Relaxed structures from a DFT study of these cases:
- bis(cyclopentadienyl)ruthenium adsorbed on a full inhibitor layer of (dimethylamino)trimethylsilane (bound by SiMe3(NMe2) + H* → SiC3H9* + C2H7N; 2.8 per nm²), less one molecule per cell, on amorphous SiO2 with 4.1 OH per nm²
- the reaction O-H* + RuCp2 → O-Ru(C5H5)* + CpH (RuCp2 = bis(cyclopentadienyl)ruthenium) at a full inhibitor layer of (dimethylamino)trimethylsilane (bound by SiMe3(NMe2) + H* → SiC3H9* + C2H7N; 2.8 per nm²), less one molecule per cell, on amorphous SiO2 with 4.1 OH per nm²
- the reaction O-[C3H9Si]* + RuCp2 → O-Ru(C5H5)* + [C3H9Si]C5H5 (RuCp2 = bis(cyclopentadienyl)ruthenium) at a full inhibitor layer of (dimethylamino)trimethylsilane (bound by SiMe3(NMe2) + H* → SiC3H9* + C2H7N; 2.8 per nm²), less one molecule per cell, on amorphous SiO2 with 4.1 OH per nm²
- the reaction O-[C3H9Si]* + RuCp2 → O-Ru(C5H5)* + [C3H9Si]C5H5 (RuCp2 = bis(cyclopentadienyl)ruthenium) at a full inhibitor layer of (dimethylamino)trimethylsilane (bound by SiMe3(NMe2) + H* → SiC3H9* + C2H7N; 2.8 per nm²) on amorphous SiO2 with 4.1 OH per nm²
- the reaction O-H* + RuCp2 → O-Ru(C5H5)* + CpH (RuCp2 = bis(cyclopentadienyl)ruthenium) at a full inhibitor layer of (dimethylamino)trimethylsilane (bound by SiMe3(NMe2) + H* → SiC3H9* + C2H7N; 2.8 per nm²) on amorphous SiO2 with 4.1 OH per nm²
- bis(cyclopentadienyl)ruthenium adsorbed on a full inhibitor layer of (dimethylamino)trimethylsilane (bound by SiMe3(NMe2) + H* → SiC3H9* + C2H7N; 2.8 per nm²) on amorphous SiO2 with 4.1 OH per nm²

They can include metastable forms and reference structures, such as a clean host or a free molecule. Learned potentials proposed many of the starting structures, and made any amorphous part.

A slab (C19H46O60RuSi32), relaxed in r2SCAN+rVV10 with the first 34 atoms held:
158
Lattice="12.0481 0 0 -0.1842 12.0409 0 0 0 27.5" pbc="T T F"
H 6.495 8.504 6
H 1.397 2.37 6.221
H 5.891 4.253 6.189
H 11.44 11.547 6.235
O 0.269 11.591 6.618
O 0.771 2.226 6.933
O 8.161 3.645 7.092
H 10.633 4.226 7.212
Si 6.606 3.958 7.436
Si 6.571 8.685 7.449
Si 0.771 0.764 7.654
O 7.192 10.182 7.743
H 2.94 4.14 7.884
Si 9.444 3.98 8.027
O 5.941 2.668 8.148
O 7.549 7.546 8.092
O 5.076 8.57 8.086
O 2.237 0.405 8.21
O 6.488 5.182 8.481
O 9.145 0.083 8.704
O 11.695 0.874 8.784
O 9.067 5.368 8.81
O 3.884 10.753 8.875
O 9.703 2.679 8.951
Si 7.654 6.183 8.968
Si 7.948 10.878 9
Si 3.326 0.06 9.347
Si 10.2 1.178 9.301
Si 4.285 9.267 9.312
O 8.806 9.659 9.647
O 2.968 8.441 9.835
O 6.863 11.426 10.101
O 5.329 9.28 10.562
O 2.308 11.819 10.685
Si 3.039 4.297 9.326
O 3.091 5.892 9.446
O 4.479 1.153 9.661
Si 5.373 2.5 9.662
O 4.388 3.723 10.005
O 1.803 3.621 10.132
O 7.31 6.445 10.524
Si 2.867 7.016 10.553
O 6.577 2.602 10.754
O 10.345 1.068 10.903
O 1.393 6.761 11.184
Si 9.167 9.473 11.229
O 11.741 3.238 11.55
O 10.631 10.042 11.541
Si 1.309 3.32 11.646
O 4.115 7.05 11.598
O 9.007 7.951 11.725
Si 7.092 11.488 11.719
O 9.081 3.156 11.817
Si 10.488 2.304 11.934
Si 4.977 8.404 11.925
Si 7.617 2.417 11.98
Si 7.663 7.073 11.969
Si 1.965 0.294 12.116
O 7.982 0.852 12.054
O 8.112 10.319 12.103
O 1.972 1.93 12.184
O 0.264 11.864 12.342
O 6.407 7.957 12.52
O 1.68 4.596 12.608
Si 1.142 6.142 12.662
Si 11.356 10.668 12.841
O 5.85 11.389 12.755
O 4.035 9.289 12.887
O 7.955 5.949 13.071
O 11.68 6.177 13.249
O 2.678 11.595 13.24
O 10.729 1.828 13.449
O 7.076 2.84 13.432
O 0.207 9.445 13.402
H 9.376 3.917 13.505
O 1.909 7.229 13.608
H 4.069 5.35 13.763
Si 3.35 10.297 13.949
O 10.302 11.313 13.912
H 5.504 4.361 14.02
Si 1.133 8.487 14.321
O 9.452 4.282 14.4
Si 5.88 11.447 14.406
C 4.813 5.046 14.506
Si 8.619 5.692 14.53
Si 10.209 0.76 14.562
H 3.374 2.237 14.654
H 1.944 3.277 14.692
H 5.36 5.939 14.803
Si 11.3 6.497 14.828
O 9.726 6.852 14.846
O 6.122 0.927 14.918
O 8.683 1.203 14.904
Si 7.273 2.073 14.885
O 2.312 9.442 14.864
O 4.467 10.867 14.944
O 7.051 10.543 15.022
C 2.788 2.915 15.28
O 0.116 7.777 15.368
H 1.92 0.275 15.477
H 11.237 4.437 15.479
H 6.33 7.611 15.691
O 11.7 5.235 15.769
O 7.614 5.631 15.766
H 2.375 6.307 15.83
O 11.055 0.868 15.92
Si 3.846 4.313 15.915
H 7.258 4.7 15.891
O 7.022 3.153 16.017
H 2.396 2.34 16.115
H 9.318 8.837 16.075
H 4.992 8.57 16.356
H 1.325 10.881 16.42
H 9.596 3.15 16.488
C 6.041 8.293 16.488
Si 7.102 9.813 16.521
C 1.465 11.96 16.47
C 2.831 5.723 16.627
C 8.897 9.489 16.842
H 9.453 10.43 16.82
H 2.506 0.1 17.125
Si 0.114 0.709 17.144
H 0.485 3.197 17.179
H 3.481 6.4 17.19
H 4.888 1.328 17.276
H 2.031 5.386 17.288
H 6.131 7.734 17.424
H 9.065 0.742 17.544
C 9.342 2.962 17.518
C 4.558 3.604 17.53
H 5.3 11.016 17.706
H 6.772 11.991 17.729
H 9.063 9.022 17.816
C 6.388 10.972 17.806
C 5.087 2.218 17.856
C 0.445 2.383 17.904
H 3.562 3.634 18.029
C 9.002 1.685 18.057
Ru 7.22 2.988 18.131
H 11.272 10.575 18.127
H 1.414 2.354 18.413
C 5.51 4.372 18.42
H 9.356 5.023 18.368
H 5.611 5.449 18.414
C 9.174 3.968 18.501
C 11.401 11.595 18.494
H 11.739 2.637 18.651
H 6.612 10.599 18.81
H 10.489 11.899 19.007
C 5.509 2.207 19.201
H 0.154 11.568 19.24
C 8.599 1.907 19.405
C 5.77 3.574 19.568
C 8.705 3.313 19.68
H 5.658 1.337 19.824
H 8.282 1.148 20.105
H 6.103 3.911 20.538
H 8.489 3.791 20.623

A slab (C11H32O60RuSi31), relaxed in r2SCAN+rVV10 with the first 34 atoms held:
135
Lattice="12.0481 0 0 -0.1842 12.0409 0 0 0 27.5" pbc="T T F"
H 6.495 8.504 6
H 1.397 2.37 6.221
H 5.891 4.253 6.189
H 11.44 11.547 6.235
O 0.269 11.591 6.618
O 0.771 2.226 6.933
O 8.161 3.645 7.092
H 10.633 4.226 7.212
Si 6.606 3.958 7.436
Si 6.571 8.685 7.449
Si 0.771 0.764 7.654
O 7.192 10.182 7.743
H 2.94 4.14 7.884
Si 9.444 3.98 8.027
O 5.941 2.668 8.148
O 7.549 7.546 8.092
O 5.076 8.57 8.086
O 2.237 0.405 8.21
O 6.488 5.182 8.481
O 9.145 0.083 8.704
O 11.695 0.874 8.784
O 9.067 5.368 8.81
O 3.884 10.753 8.875
O 9.703 2.679 8.951
Si 7.654 6.183 8.968
Si 7.948 10.878 9
Si 3.326 0.06 9.347
Si 10.2 1.178 9.301
Si 4.285 9.267 9.312
O 8.806 9.659 9.647
O 2.968 8.441 9.835
O 6.863 11.426 10.101
O 5.329 9.28 10.562
O 2.308 11.819 10.685
Si 3.024 4.305 9.33
O 3.037 5.899 9.469
O 4.473 1.163 9.662
Si 5.366 2.513 9.663
O 4.386 3.743 9.991
O 1.808 3.619 10.155
O 7.298 6.472 10.51
Si 2.854 7.026 10.581
O 6.555 2.635 10.772
O 10.329 1.062 10.901
Si 9.198 9.494 11.22
O 1.403 6.786 11.271
O 11.735 3.242 11.519
O 10.671 10.037 11.521
O 4.127 7.047 11.599
Si 1.301 3.319 11.665
O 9.021 7.972 11.718
Si 7.095 11.483 11.721
O 9.067 3.157 11.817
Si 10.48 2.314 11.911
Si 7.673 7.105 11.938
Si 4.976 8.409 11.928
Si 7.593 2.437 12
Si 1.991 0.292 12.128
O 7.929 0.869 12.057
O 8.163 10.355 12.097
O 1.971 1.929 12.202
O 0.3 11.843 12.352
O 6.414 7.958 12.522
O 1.652 4.583 12.652
Si 1.139 6.135 12.74
Si 11.389 10.647 12.837
O 5.871 11.303 12.763
O 4.007 9.265 12.892
O 8.013 5.938 12.988
O 11.668 6.177 13.33
O 2.715 11.604 13.253
O 10.745 1.836 13.415
O 0.211 9.401 13.396
O 7.093 2.874 13.471
H 9.37 3.778 13.586
O 1.907 7.196 13.717
O 10.348 11.304 13.904
Si 3.36 10.291 13.967
O 9.489 4.27 14.411
Si 8.636 5.649 14.439
Si 1.124 8.484 14.371
Si 5.917 11.404 14.417
Si 10.239 0.761 14.526
O 8.696 1.12 14.815
O 6.131 0.904 14.86
H 2.049 1.338 14.904
Si 7.318 2.012 14.893
Si 11.289 6.489 14.912
O 2.284 9.482 14.887
O 9.678 6.773 14.965
O 7.115 10.538 15.039
O 4.51 10.804 14.955
H 6.686 4.942 15.128
H 1.334 2.901 15.318
O 0.072 7.802 15.415
O 7.36 5.547 15.484
C 1.704 1.959 15.732
H 11.228 4.45 15.68
O 11.07 0.947 15.876
O 11.721 5.258 15.874
H 9.586 9.036 16.003
O 7.197 2.975 16.123
H 2.582 2.193 16.341
H 0.888 10.779 16.428
H 6.724 7.772 16.546
Si 7.466 10.15 16.624
H 9.887 10.672 16.594
C 9.28 9.777 16.741
Si 0.414 1.102 16.76
H 5.379 8.864 16.902
C 6.437 8.671 17.096
C 0.77 11.445 17.283
Ru 7.809 4.446 17.352
H 7.805 0.444 17.476
H 9.521 9.382 17.733
C 7.035 11.596 17.723
H 5.979 11.867 17.652
H 1.734 11.48 17.797
H 11.664 3.102 17.987
H 0.043 10.992 17.96
H 10.476 5.031 18.141
H 6.544 8.456 18.163
C 0.008 2.12 18.261
H 8.679 7.01 18.331
C 9.474 4.927 18.528
C 8.525 5.988 18.643
H 7.241 11.34 18.767
H 11.318 1.616 18.888
H 0.903 2.281 18.867
C 8.861 3.711 19.01
H 9.324 2.738 19.052
C 7.309 5.432 19.137
H 6.381 5.965 19.281
C 7.522 4.024 19.377
H 6.781 3.325 19.733

A molecule (C8H14Si), relaxed in r2SCAN+rVV10:
23
C8H14Si
Si -0.516 0.22 -0.673
C -2.032 1.289 -0.425
H -1.877 2.026 0.365
H -2.273 1.833 -1.342
H -2.907 0.69 -0.159
C 0.976 1.282 -1.023
H 0.812 1.864 -1.933
H 1.872 0.677 -1.167
H 1.17 1.979 -0.207
C -0.82 -0.965 -2.089
H -1.06 -0.418 -3.004
H -1.656 -1.636 -1.878
H 0.059 -1.579 -2.292
C -0.258 -0.821 0.924
C 0.06 0.117 2.022
C 1.369 -0.027 2.355
C 1.941 -1.093 1.567
C 0.985 -1.603 0.749
H -1.186 -1.392 1.023
H -0.639 0.827 2.44
H 1.908 0.562 3.084
H 2.971 -1.419 1.62
H 1.102 -2.413 0.043
